Relaxed structures from a DFT study of an adlayer of tmm on Ru/Si-terminated CsCl-type RuSi(110)

They can include metastable forms and reference structures, such as a clean host or a free molecule. Learned potentials proposed many of the starting structures, and made any amorphous part.

A slab (C16H24Ru32Si32), relaxed in rev-vdW-DF2 with the first 32 atoms held:
104
Lattice="10.1525 0 0 -3.3842 9.5719 0 0 0 25" pbc="T T F"
Ru 0.846 1.196 6
Si 3.384 1.196 6
Ru 5.922 1.196 6
Si 8.46 1.196 6
Si 0 3.59 6
Ru 2.538 3.59 6
Si 5.076 3.59 6
Ru 7.614 3.59 6
Ru -0.846 5.982 6
Si 1.692 5.982 6
Ru 4.23 5.982 6
Si 6.768 5.982 6
Si -1.692 8.375 6
Ru 0.846 8.375 6
Si 3.384 8.375 6
Ru 5.922 8.375 6
Si 0 0 8.072
Ru 2.538 0 8.072
Si 5.076 0 8.072
Ru 7.614 0 8.072
Ru -0.846 2.393 8.072
Si 1.692 2.393 8.072
Ru 4.23 2.393 8.072
Si 6.768 2.393 8.072
Si -1.692 4.786 8.072
Ru 0.846 4.786 8.072
Si 3.384 4.786 8.072
Ru 5.922 4.786 8.072
Ru -2.538 7.179 8.072
Si 0 7.179 8.072
Ru 2.538 7.179 8.072
Si 5.076 7.179 8.072
Ru 0.818 1.215 10.1
Ru 5.934 1.196 10.089
Ru 2.535 3.584 10.095
Ru 7.6 3.579 10.067
Ru -0.805 5.987 10.087
Ru 4.246 5.963 10.08
Ru 5.902 8.391 10.082
Si 3.396 1.163 10.23
Si 8.437 1.215 10.21
Si -0.041 3.627 10.216
Si 5.088 3.566 10.194
Si 1.71 5.995 10.214
Si 6.818 5.955 10.19
Si -1.689 8.359 10.18
Ru 0.857 8.383 10.163
Si 3.366 8.381 10.227
Si 1.624 2.428 12.113
Si 5.111 7.184 12.124
Ru 7.596 7.183 12.104
Ru 2.403 0.037 12.246
Ru 7.652 0.017 12.222
Si 10.135 0.022 12.178
Ru 4.192 2.316 12.195
Si 6.715 2.402 12.211
Ru 9.232 2.449 12.233
Si 3.393 4.708 12.212
Ru 0.858 4.796 12.209
Ru 5.913 4.799 12.18
Ru 2.676 7.098 12.225
Si 0.033 7.202 12.18
Si 1.848 9.488 12.728
Si -1.672 4.864 12.793
C 3.669 2.092 14.322
C 5.534 5.156 14.328
C 7.849 0.137 14.431
C 3.393 0.662 14.422
C 9.083 2.307 14.423
C 0.88 4.802 14.402
C 3.48 6.685 14.35
C 2.102 0.113 14.511
H 4.167 7.519 14.496
C 1.217 9.367 14.531
H 2.832 2.733 14.623
H 0.725 3.744 14.635
C -1.559 5.525 14.617
H 6.19 6.005 14.562
H -0.13 1.781 14.652
H 1.882 5.057 14.722
H -2.072 6.504 14.703
H 5.407 9.177 14.652
H 1.274 0.774 14.774
H 4.598 2.386 14.825
H 5.935 4.257 14.814
H 0.963 8.331 14.79
C 7.949 1.519 14.938
H -1.033 3.275 14.916
C 4.187 5.483 14.874
H 2.553 6.905 14.893
H -1.38 8.659 14.871
H 3.651 9.163 14.911
C -0.134 5.652 15.071
H 5.292 0.203 15.278
H 8.009 4.856 15.27
C 7.122 2.03 15.882
C 3.765 4.835 15.989
C 0.178 6.503 16.072
H 6.331 1.441 16.348
H 7.271 3.037 16.278
H 4.369 4.043 16.435
H 2.849 5.102 16.517
H 1.189 6.582 16.475
H -0.586 7.117 16.556

A slab (C16H24Ru32Si32), relaxed in rev-vdW-DF2 with the first 32 atoms held:
104
Lattice="10.1525 0 0 -3.3842 9.5719 0 0 0 25" pbc="T T F"
Ru 0.846 1.196 6
Si 3.384 1.196 6
Ru 5.922 1.196 6
Si 8.46 1.196 6
Si 0 3.59 6
Ru 2.538 3.59 6
Si 5.076 3.59 6
Ru 7.614 3.59 6
Ru -0.846 5.982 6
Si 1.692 5.982 6
Ru 4.23 5.982 6
Si 6.768 5.982 6
Si -1.692 8.375 6
Ru 0.846 8.375 6
Si 3.384 8.375 6
Ru 5.922 8.375 6
Si 0 0 8.072
Ru 2.538 0 8.072
Si 5.076 0 8.072
Ru 7.614 0 8.072
Ru -0.846 2.393 8.072
Si 1.692 2.393 8.072
Ru 4.23 2.393 8.072
Si 6.768 2.393 8.072
Si -1.692 4.786 8.072
Ru 0.846 4.786 8.072
Si 3.384 4.786 8.072
Ru 5.922 4.786 8.072
Ru -2.538 7.179 8.072
Si 0 7.179 8.072
Ru 2.538 7.179 8.072
Si 5.076 7.179 8.072
Ru 5.886 1.201 10.029
Ru 7.626 3.593 10.047
Ru 0.846 1.217 10.094
Ru 2.543 3.591 10.095
Ru 4.297 5.941 10.119
Ru -0.832 6 10.09
Ru 0.794 8.383 10.065
Si 3.35 8.425 10.131
Ru 5.952 8.366 10.067
Si 3.413 1.18 10.223
Si 8.415 1.258 10.209
Si 1.677 5.992 10.177
Si -1.697 8.36 10.204
Si -0.045 3.623 10.257
Si 5.153 3.56 10.27
Si 6.822 5.918 10.273
Ru 2.517 7.245 12.043
Si 0.015 0.03 12.126
Ru 7.6 0.026 12.066
Si 1.676 2.414 12.147
Si 3.437 4.737 12.131
Si 4.999 7.238 12.14
Ru 2.496 0.002 12.205
Ru 9.285 2.343 12.249
Ru 4.203 2.352 12.227
Ru 0.941 4.812 12.234
Si -0.057 7.159 12.159
Ru 7.539 7.187 12.224
Ru 5.983 4.749 12.285
Si 5.208 0.025 12.617
Si 6.809 2.461 12.984
Si -1.507 4.863 13.036
C 4.383 7.413 14.102
C 9.453 1.699 14.385
C 3.771 2.131 14.411
C 1.383 5.088 14.414
C 5.609 6.662 14.365
H 3.455 6.892 14.382
C 6.846 7.415 14.368
C 2.484 0.007 14.477
C 3.722 0.686 14.53
C 5.574 5.236 14.467
H 1.508 6.182 14.475
H 4.404 8.453 14.462
H 0.016 0.893 14.569
H 6.694 8.469 14.609
C 1.581 9.461 14.552
H -0.223 2.626 14.727
H 2.813 2.604 14.662
H 2.334 4.63 14.723
H 1.621 0.591 14.794
H 4.607 4.818 14.766
H -0.907 8.541 14.813
C 7.109 2.37 14.912
H 4.604 2.616 14.92
C -1.053 5.225 14.937
H -0.93 6.322 14.901
H 1.413 8.426 14.877
H 6.401 4.808 15.031
H 7.629 6.981 14.986
H 5.797 0.337 15.097
H 7.472 3.384 15.132
C 8.233 1.445 15.185
C 0.283 4.684 15.315
H 6.249 2.199 15.572
H 8.338 5.008 15.701
C 8.184 0.497 16.146
C 0.488 3.937 16.419
H 5.653 9.418 16.352
H 1.484 3.566 16.674
H 7.309 0.376 16.789
H -0.332 3.659 17.085

A slab (C16H24Ru32Si32), relaxed in rev-vdW-DF2 with the first 32 atoms held:
104
Lattice="10.1525 0 0 -3.3842 9.5719 0 0 0 25" pbc="T T F"
Ru 0.846 1.196 6
Si 3.384 1.196 6
Ru 5.922 1.196 6
Si 8.46 1.196 6
Si 0 3.59 6
Ru 2.538 3.59 6
Si 5.076 3.59 6
Ru 7.614 3.59 6
Ru -0.846 5.982 6
Si 1.692 5.982 6
Ru 4.23 5.982 6
Si 6.768 5.982 6
Si -1.692 8.375 6
Ru 0.846 8.375 6
Si 3.384 8.375 6
Ru 5.922 8.375 6
Si 0 0 8.072
Ru 2.538 0 8.072
Si 5.076 0 8.072
Ru 7.614 0 8.072
Ru -0.846 2.393 8.072
Si 1.692 2.393 8.072
Ru 4.23 2.393 8.072
Si 6.768 2.393 8.072
Si -1.692 4.786 8.072
Ru 0.846 4.786 8.072
Si 3.384 4.786 8.072
Ru 5.922 4.786 8.072
Ru -2.538 7.179 8.072
Si 0 7.179 8.072
Ru 2.538 7.179 8.072
Si 5.076 7.179 8.072
Ru 5.947 1.206 10.059
Ru 0.823 1.257 10.107
Ru 2.579 3.581 10.083
Ru 7.622 3.586 10.057
Ru -0.818 6.003 10.082
Ru 0.784 8.422 10.083
Ru 5.938 8.404 10.089
Si 3.387 1.158 10.213
Si 8.455 1.224 10.198
Si -0.033 3.65 10.237
Si 5.121 3.557 10.205
Si 1.694 5.995 10.153
Ru 4.337 5.97 10.188
Si -1.716 8.371 10.223
Si 3.355 8.396 10.172
Si 6.827 5.931 10.268
Si 1.622 2.43 12.14
Si 3.519 4.645 12.104
Ru 2.448 7.251 12.05
Ru 7.626 0.024 12.178
Ru 2.38 0.061 12.248
Ru 4.213 2.257 12.196
Si 6.711 2.332 12.203
Ru 1.035 4.806 12.199
Ru 7.56 7.103 12.233
Si -0.078 7.197 12.158
Si 6.724 9.568 12.155
Ru 9.226 2.473 12.252
Ru 6.072 4.653 12.275
Si 4.903 7.221 12.381
Si 1.797 9.495 12.758
Si -1.289 5.019 13.069
C 4.575 6.62 14.235
C 3.778 2.045 14.343
C 1.602 5.072 14.342
H 3.798 5.864 14.349
C 7.808 0.09 14.374
C 8.969 2.294 14.409
C 5.927 6.042 14.379
H 1.786 6.161 14.405
C 6.989 7.045 14.354
C 2.106 0.172 14.54
C 3.422 0.632 14.477
C 6.076 4.655 14.53
H 2.536 4.564 14.614
H 6.605 8.028 14.644
H 5.388 9.178 14.587
C 1.207 9.286 14.583
H -0.21 1.841 14.655
H 2.967 2.712 14.657
H 1.317 0.89 14.778
H 5.195 4.098 14.842
H 0.926 8.247 14.806
H 3.639 9.061 14.838
C 7.886 1.445 14.945
H 4.72 2.273 14.858
H 8.944 3.261 14.897
H 7.018 4.243 14.879
H 4.398 7.43 14.946
H -1.45 8.726 14.884
C -0.779 5.333 14.975
H -0.599 6.425 14.956
H -2.309 6.812 14.978
H 5.292 0.079 15.342
C 0.533 4.7 15.282
H -1.527 5.133 15.755
C 7.129 1.85 15.992
C 0.748 3.896 16.341
H 7.264 2.832 16.449
H 6.41 1.19 16.479
H 1.735 3.474 16.542
H -0.052 3.638 17.038

A slab (C20H30Ru32Si32), relaxed in rev-vdW-DF2 with the first 32 atoms held:
114
Lattice="10.1525 0 0 -3.3842 9.5719 0 0 0 25" pbc="T T F"
Ru 0.846 1.196 6
Si 3.384 1.196 6
Ru 5.922 1.196 6
Si 8.46 1.196 6
Si 0 3.59 6
Ru 2.538 3.59 6
Si 5.076 3.59 6
Ru 7.614 3.59 6
Ru -0.846 5.982 6
Si 1.692 5.982 6
Ru 4.23 5.982 6
Si 6.768 5.982 6
Si -1.692 8.375 6
Ru 0.846 8.375 6
Si 3.384 8.375 6
Ru 5.922 8.375 6
Si 0 0 8.072
Ru 2.538 0 8.072
Si 5.076 0 8.072
Ru 7.614 0 8.072
Ru -0.846 2.393 8.072
Si 1.692 2.393 8.072
Ru 4.23 2.393 8.072
Si 6.768 2.393 8.072
Si -1.692 4.786 8.072
Ru 0.846 4.786 8.072
Si 3.384 4.786 8.072
Ru 5.922 4.786 8.072
Ru -2.538 7.179 8.072
Si 0 7.179 8.072
Ru 2.538 7.179 8.072
Si 5.076 7.179 8.072
Ru 0.875 1.195 10.027
Ru 7.7 3.518 10.049
Ru 0.844 8.402 10.038
Ru 5.882 8.374 10.039
Ru 5.909 1.214 10.064
Ru 2.534 3.662 10.062
Ru -0.854 5.985 10.1
Si 8.517 1.128 10.216
Si 3.368 1.275 10.215
Si 0.064 3.521 10.211
Si 5.106 3.645 10.163
Si 1.647 6.003 10.204
Ru 4.237 5.98 10.241
Si 6.777 6.056 10.199
Si -1.7 8.424 10.208
Si 3.395 8.374 10.22
Si 5.019 0.04 12.149
Si 6.816 2.359 12.069
Ru 4.319 2.521 12.094
Si -1.602 4.655 12.083
Ru 7.532 7.35 12.112
Ru 2.622 0.096 12.199
Ru -0.778 2.244 12.226
Ru 6.226 4.711 12.164
Ru 0.777 4.754 12.199
Ru 2.406 7.23 12.21
Ru 4.094 9.567 12.2
Si 3.211 4.854 12.253
Si -0.11 7.141 12.552
Si 5.027 7.27 12.644
Si 1.664 2.384 12.914
Si 6.583 9.497 12.974
C 4.065 4.311 13.932
H -2.147 6.567 13.958
H 4.258 3.213 14.097
H 5.511 0.689 14.187
C 5.326 5.044 14.181
C -1.07 6.839 14.226
C 6.514 0.208 14.254
H 7.856 2.203 14.315
C 3.038 0.133 14.4
C 8.934 2.306 14.399
C 6.482 4.304 14.421
C 0.566 4.872 14.363
C 5.278 6.509 14.423
C 2.293 7.382 14.384
H 6.367 3.238 14.631
H -1.351 9.335 14.626
H 3.284 4.534 14.679
H 1.541 5.266 14.66
H 1.248 7.36 14.723
H 0.399 8.973 14.717
H 7.087 0.932 14.839
C 2.065 2.331 14.813
H -1.076 3.311 14.794
H 0.507 3.875 14.78
H 2.732 6.455 14.775
H 6.248 6.852 14.805
H 7.362 4.768 14.864
H -1.187 7.707 14.871
C 6.365 9.49 14.893
C -0.492 5.704 15.008
C 2.97 8.542 15.034
H 5.482 8.847 15.04
C 3.175 1.405 15.112
H 4.525 6.781 15.172
H 1.159 1.893 15.257
H 2.185 3.285 15.33
C 9.4 1.287 15.395
H -2.994 9.027 15.504
C 4.125 1.67 16.038
H 4.884 0.936 16.313
C -0.854 5.507 16.292
C 3.374 8.471 16.32
H 4.12 2.616 16.587
C 9.435 1.58 16.711
H -1.608 6.131 16.78
H 3.86 9.316 16.816
H -0.379 4.736 16.901
H 3.217 7.566 16.915
H 9.158 2.569 17.081
H 9.748 0.839 17.451

A slab (C20H30Ru32Si32), relaxed in rev-vdW-DF2 with the first 32 atoms held:
114
Lattice="10.1525 0 0 -3.3842 9.5719 0 0 0 25" pbc="T T F"
Ru 0.846 1.196 6
Si 3.384 1.196 6
Ru 5.922 1.196 6
Si 8.46 1.196 6
Si 0 3.59 6
Ru 2.538 3.59 6
Si 5.076 3.59 6
Ru 7.614 3.59 6
Ru -0.846 5.982 6
Si 1.692 5.982 6
Ru 4.23 5.982 6
Si 6.768 5.982 6
Si -1.692 8.375 6
Ru 0.846 8.375 6
Si 3.384 8.375 6
Ru 5.922 8.375 6
Si 0 0 8.072
Ru 2.538 0 8.072
Si 5.076 0 8.072
Ru 7.614 0 8.072
Ru -0.846 2.393 8.072
Si 1.692 2.393 8.072
Ru 4.23 2.393 8.072
Si 6.768 2.393 8.072
Si -1.692 4.786 8.072
Ru 0.846 4.786 8.072
Si 3.384 4.786 8.072
Ru 5.922 4.786 8.072
Ru -2.538 7.179 8.072
Si 0 7.179 8.072
Ru 2.538 7.179 8.072
Si 5.076 7.179 8.072
Ru 0.889 1.204 10.028
Ru 7.688 3.544 10.033
Ru 0.831 8.387 10.014
Ru 5.894 8.366 10.024
Ru 5.916 1.22 10.053
Ru 2.538 3.671 10.066
Ru -0.853 5.979 10.092
Si 8.529 1.138 10.192
Si 3.404 1.261 10.243
Si 0.058 3.532 10.204
Si 5.104 3.644 10.158
Si 1.645 6.011 10.204
Si 6.787 6.059 10.184
Si -1.68 8.441 10.2
Si 3.358 8.388 10.183
Ru 4.232 5.993 10.272
Si 6.815 2.366 12.03
Ru 4.34 2.523 12.098
Si -1.611 4.668 12.077
Ru -2.596 7.361 12.094
Ru 4.204 9.525 12.101
Ru 2.676 0.087 12.221
Ru 9.329 2.264 12.205
Ru 6.219 4.739 12.152
Ru 0.766 4.755 12.19
Ru 2.381 7.269 12.196
Si 3.188 4.873 12.277
Si -0.104 7.158 12.54
Si 5.054 7.226 12.543
Si 5.096 0.155 12.654
Si 1.645 2.362 12.869
Si 6.66 9.541 12.924
C 4.031 4.348 13.95
H -2.172 6.584 13.926
H 7.277 0.243 13.968
H 4.247 3.247 14.084
C 5.287 5.096 14.175
C -1.095 6.848 14.205
C 6.161 0.211 14.268
H 7.696 2.047 14.335
C 0.483 4.826 14.344
C 8.766 2.257 14.379
C 6.46 4.383 14.411
C 5.235 6.568 14.375
C 2.214 7.34 14.391
C 3.033 0.141 14.45
H 6.374 3.317 14.619
H -1.373 9.346 14.595
H 0.337 3.818 14.713
H 3.275 4.537 14.732
H 1.473 5.144 14.689
H 1.158 7.237 14.67
H 6.055 1.147 14.837
C 2.008 2.335 14.769
H 8.827 3.271 14.78
H 2.696 6.439 14.787
H 6.2 6.915 14.763
H 0.353 8.979 14.849
C 6.333 9.498 14.846
H 7.326 4.87 14.855
H -1.217 7.712 14.855
H 5.451 8.842 14.937
C -0.538 5.706 14.992
H 4.463 6.879 15.088
C 2.717 8.552 15.098
C 3.107 1.426 15.15
H 1.087 1.903 15.19
H 2.098 3.301 15.267
C 9.326 1.277 15.364
H -3.053 9.027 15.485
C 3.973 1.718 16.146
C -0.879 5.54 16.286
C 3.095 8.545 16.39
H 4.705 0.993 16.502
C 9.404 1.578 16.676
H 3.913 2.672 16.677
H -1.605 6.193 16.779
H -0.414 4.763 16.897
H 3.469 9.446 16.883
H 3.034 7.635 16.992
H 9.101 2.558 17.051
H 9.784 0.859 17.405

A slab (C20H30Ru32Si32), relaxed in rev-vdW-DF2 with the first 32 atoms held:
114
Lattice="10.1525 0 0 -3.3842 9.5719 0 0 0 25" pbc="T T F"
Ru 0.846 1.196 6
Si 3.384 1.196 6
Ru 5.922 1.196 6
Si 8.46 1.196 6
Si 0 3.59 6
Ru 2.538 3.59 6
Si 5.076 3.59 6
Ru 7.614 3.59 6
Ru -0.846 5.982 6
Si 1.692 5.982 6
Ru 4.23 5.982 6
Si 6.768 5.982 6
Si -1.692 8.375 6
Ru 0.846 8.375 6
Si 3.384 8.375 6
Ru 5.922 8.375 6
Si 0 0 8.072
Ru 2.538 0 8.072
Si 5.076 0 8.072
Ru 7.614 0 8.072
Ru -0.846 2.393 8.072
Si 1.692 2.393 8.072
Ru 4.23 2.393 8.072
Si 6.768 2.393 8.072
Si -1.692 4.786 8.072
Ru 0.846 4.786 8.072
Si 3.384 4.786 8.072
Ru 5.922 4.786 8.072
Ru -2.538 7.179 8.072
Si 0 7.179 8.072
Ru 2.538 7.179 8.072
Si 5.076 7.179 8.072
Ru 0.852 1.184 10.024
Ru 5.935 1.204 10.063
Ru 7.654 3.566 10.119
Ru 2.548 3.654 10.061
Ru -0.839 5.986 10.125
Ru 0.844 8.394 10.053
Ru 5.862 8.366 10.055
Si 8.504 1.133 10.226
Si 3.358 1.266 10.201
Si 0.053 3.502 10.215
Si 5.106 3.627 10.168
Ru 4.282 5.943 10.232
Si 1.647 5.969 10.198
Si 6.796 6.025 10.184
Si -1.7 8.422 10.202
Si 3.361 8.381 10.199
Si 6.807 2.345 12.106
Ru 4.354 2.469 12.083
Si -1.611 4.675 12.138
Ru -2.587 7.339 12.109
Si 1.617 9.564 12.13
Ru 2.601 0.12 12.185
Ru 0.783 4.678 12.199
Ru 2.445 7.168 12.184
Si 5.073 7.304 12.153
Ru 4.08 9.546 12.232
Ru 9.342 2.213 12.252
Si 3.194 4.792 12.286
Ru 6.202 4.75 12.342
Si -0.05 7.075 12.445
Si 6.662 9.498 12.943
Si 1.599 2.325 12.961
C 3.944 4.177 13.972
H 4.028 3.057 14.061
C 5.623 6.062 14.207
C -0.955 6.895 14.168
H -2.049 7.159 14.166
H 5.639 0.471 14.323
C 5.294 4.686 14.271
C 3.132 0.139 14.37
C 6.66 0.055 14.359
H 7.908 2.111 14.399
C 8.988 2.17 14.439
C 6.368 3.782 14.423
C 0.486 4.847 14.366
H 4.809 6.781 14.356
C 2.462 7.232 14.364
H 6.098 2.736 14.602
H 0.575 9.048 14.637
H -1.208 9.24 14.611
H 3.196 4.396 14.749
H 1.402 5.366 14.65
H 6.556 6.376 14.669
H 1.417 7.333 14.683
H -0.953 3.156 14.839
H 2.812 6.273 14.768
H -0.565 7.694 14.8
C 6.493 9.362 14.848
C 2.009 2.244 14.867
H 0.515 3.882 14.854
H 7.296 4.129 14.874
C -0.671 5.617 14.877
H 7.231 0.756 14.969
C 3.234 8.316 15.022
H 5.681 8.631 15.001
C 3.173 1.38 15.147
H 1.135 1.728 15.286
C 9.446 1.113 15.409
H 2.055 3.181 15.428
H -2.802 8.951 15.407
C -1.321 5.301 16.017
C 4.093 1.65 16.101
C 3.822 8.09 16.221
H 4.9 0.953 16.338
H 8.025 5.925 16.412
H -1.029 4.439 16.62
C 9.429 1.342 16.736
H 4.028 2.561 16.701
H 3.757 7.108 16.699
H 4.336 8.882 16.767
H 9.108 2.301 17.15
H 9.754 0.582 17.45

A slab (C24H36Ru32Si32), relaxed in rev-vdW-DF2 with the first 32 atoms held:
124
Lattice="10.1525 0 0 -3.3842 9.5719 0 0 0 25" pbc="T T F"
Ru 0.846 1.196 6
Si 3.384 1.196 6
Ru 5.922 1.196 6
Si 8.46 1.196 6
Si 0 3.59 6
Ru 2.538 3.59 6
Si 5.076 3.59 6
Ru 7.614 3.59 6
Ru -0.846 5.982 6
Si 1.692 5.982 6
Ru 4.23 5.982 6
Si 6.768 5.982 6
Si -1.692 8.375 6
Ru 0.846 8.375 6
Si 3.384 8.375 6
Ru 5.922 8.375 6
Si 0 0 8.072
Ru 2.538 0 8.072
Si 5.076 0 8.072
Ru 7.614 0 8.072
Ru -0.846 2.393 8.072
Si 1.692 2.393 8.072
Ru 4.23 2.393 8.072
Si 6.768 2.393 8.072
Si -1.692 4.786 8.072
Ru 0.846 4.786 8.072
Si 3.384 4.786 8.072
Ru 5.922 4.786 8.072
Ru -2.538 7.179 8.072
Si 0 7.179 8.072
Ru 2.538 7.179 8.072
Si 5.076 7.179 8.072
Ru 5.888 1.186 9.998
Ru 2.503 3.499 10.04
Ru 7.594 3.569 10.021
Ru 0.755 1.132 10.076
Si 5.063 3.5 10.149
Ru 4.218 5.88 10.069
Si 3.262 8.336 10.12
Ru 5.859 8.294 10.053
Ru 0.781 8.38 10.141
Si 1.64 5.806 10.169
Ru -0.767 5.893 10.176
Si 6.694 5.901 10.172
Si -1.817 8.4 10.247
Si 3.241 1.109 10.288
Si -0.092 3.428 10.261
Si 8.29 1.011 10.526
Si 3.406 4.598 12.021
Ru 2.524 6.865 12.096
Ru 7.638 6.97 12.089
Si -0.169 7.563 12.092
Si 4.668 8.168 12.095
Ru 4.12 2.285 12.186
Ru 5.968 4.541 12.199
Si -1.661 4.753 12.166
Ru 0.882 4.361 12.294
Ru 6.251 0.104 12.411
Ru 2.164 0.107 12.483
Ru 8.471 2.417 12.518
Si 0.031 0.91 13.223
C 5.716 7.365 13.426
Si 6.189 2.431 13.472
Si 2.11 2.559 13.475
Si 4.279 0.403 13.646
C 5.17 6.015 13.629
C 0.737 6.98 13.627
H 6.85 7.51 13.584
C 3.692 6.007 13.757
H 1.848 6.918 13.799
C 0.103 5.696 13.907
C -1.37 5.756 13.942
H 3.416 5.007 14.139
C 5.826 5.015 14.35
H 8.372 4.878 14.449
H 0.562 7.706 14.426
H 5.556 7.931 14.354
C 0.868 4.673 14.479
H -1.757 6.629 14.474
C 3.373 9.116 14.533
H 3.381 6.669 14.581
H 4.119 8.336 14.563
C -1.415 8.997 14.639
H 7.274 0.463 14.793
C 8.574 2.605 14.756
H 1.839 4.979 14.847
H 6.766 5.224 14.838
H 8.407 1.55 14.928
H 5.162 4.382 14.925
H -0.726 8.203 14.901
H 2.301 0.334 15.148
C 9.929 0.251 15.064
H -0.56 2.809 15.069
H 0.387 3.946 15.112
H 3.329 3.558 15.329
C -2.676 8.734 15.335
H 8.926 0.039 15.447
C 6.293 2.534 15.438
C 2.626 2.712 15.41
H 3.277 1.846 15.533
C 4.551 0.054 15.56
C 2.395 8.799 15.598
H 0.143 1.11 15.671
C 7.601 3.195 15.688
H 6.424 1.536 15.865
H 4.744 1.015 16.048
H 5.437 2.977 15.961
H 0.361 9.171 16.142
C 7.272 7.756 16.242
H -2.122 7.005 16.477
C 2.585 7.832 16.521
H 3.511 7.251 16.566
C 1.869 2.872 16.717
C 7.893 4.031 16.705
H 6.333 7.697 16.8
H -1.244 4.408 16.859
H 2.19 5.023 16.894
H 1.609 0.73 17.088
C 1.756 4.121 17.322
H 1.842 7.635 17.297
C 1.392 1.751 17.396
H 7.128 4.345 17.418
H 0.859 1.875 18.34
H 1.259 4.218 18.289

A slab (C24H36Ru32Si32), relaxed in rev-vdW-DF2 with the first 32 atoms held:
124
Lattice="10.1525 0 0 -3.3842 9.5719 0 0 0 25" pbc="T T F"
Ru 0.846 1.196 6
Si 3.384 1.196 6
Ru 5.922 1.196 6
Si 8.46 1.196 6
Si 0 3.59 6
Ru 2.538 3.59 6
Si 5.076 3.59 6
Ru 7.614 3.59 6
Ru -0.846 5.982 6
Si 1.692 5.982 6
Ru 4.23 5.982 6
Si 6.768 5.982 6
Si -1.692 8.375 6
Ru 0.846 8.375 6
Si 3.384 8.375 6
Ru 5.922 8.375 6
Si 0 0 8.072
Ru 2.538 0 8.072
Si 5.076 0 8.072
Ru 7.614 0 8.072
Ru -0.846 2.393 8.072
Si 1.692 2.393 8.072
Ru 4.23 2.393 8.072
Si 6.768 2.393 8.072
Si -1.692 4.786 8.072
Ru 0.846 4.786 8.072
Si 3.384 4.786 8.072
Ru 5.922 4.786 8.072
Ru -2.538 7.179 8.072
Si 0 7.179 8.072
Ru 2.538 7.179 8.072
Si 5.076 7.179 8.072
Ru 5.877 1.205 10.01
Ru 2.533 3.561 10.049
Ru 7.635 3.563 9.993
Ru -0.852 5.989 9.999
Ru 0.821 8.376 10.009
Ru 5.838 8.353 10.021
Ru 0.804 1.134 10.07
Si 1.65 5.967 10.095
Si -0.039 3.533 10.234
Ru 4.343 5.834 10.207
Si 6.79 5.871 10.183
Si -1.679 8.35 10.215
Si 3.309 8.474 10.157
Si 3.335 1.131 10.317
Si 8.425 1.227 10.263
Si 5.075 3.471 10.282
Ru 7.596 7.031 12.041
Ru 2.513 7.17 11.96
Ru 0.832 4.815 12.059
Si 5.017 7.535 12.055
Ru 7.425 0.103 12.197
Ru 6.127 4.448 12.235
Si 3.366 4.675 12.198
Ru 4.107 2.298 12.312
Ru 9.22 2.459 12.3
Ru -0.825 9.31 12.29
Si -0.017 7.06 12.544
Si 0.143 0.232 12.746
Si -1.681 4.8 12.917
Si 1.714 2.705 13.019
Si 1.66 9.343 12.982
Si 6.751 2.31 13.223
C 5.841 6.92 13.649
C 3.635 5.709 13.792
C 5.111 5.682 13.834
H 6.961 6.733 13.755
H 3.284 6.777 13.844
H 1.204 5.085 13.859
C 0.696 6.089 14.135
C 4.241 9.287 14.302
C 5.742 4.58 14.376
H 5.174 8.786 14.42
H 3.418 1.224 14.515
C 3.988 2.152 14.519
C -0.862 2.679 14.466
H 1.569 6.63 14.498
H 5.722 7.57 14.518
C -0.994 8.575 14.477
H -0.067 1.99 14.635
C 0.289 0.098 14.691
H 7.872 0.7 14.668
H 1.025 0.918 14.719
H -0.393 3.636 14.657
H 5.08 3.823 14.729
H 3.181 5.237 14.674
C -1.564 5.336 14.814
H -0.388 7.75 14.816
H -0.474 9.478 14.813
H 4.975 1.944 14.893
H -2.181 6.234 14.947
C 1.83 9.018 14.913
C 1.817 3.036 14.989
H 6.62 4.761 14.966
C 6.886 2.275 15.227
C -0.2 5.697 15.246
C -2.263 8.604 15.21
C 3.244 8.673 15.192
H 1.303 3.946 15.311
H 1.183 8.228 15.293
H 9.619 0.356 15.356
C 3.229 3.024 15.408
H 4.915 0.317 15.508
H 8.191 4.604 15.528
H 1.341 2.261 15.605
C 8.329 2.4 15.569
H 6.495 1.371 15.704
H 6.355 3.081 15.728
C 3.6 7.87 16.217
H 4.642 7.609 16.418
C -2.531 7.953 16.364
C 0.212 5.688 16.53
C 3.654 3.593 16.556
C 8.77 2.256 16.836
H 1.231 5.972 16.802
H -1.828 7.253 16.814
H 4.681 3.502 16.915
H 2.853 7.464 16.904
H 6.714 8.185 16.926
H -0.325 2.346 17.096
H 2.96 4.146 17.194
H -0.456 5.386 17.339
H 8.074 2.052 17.654
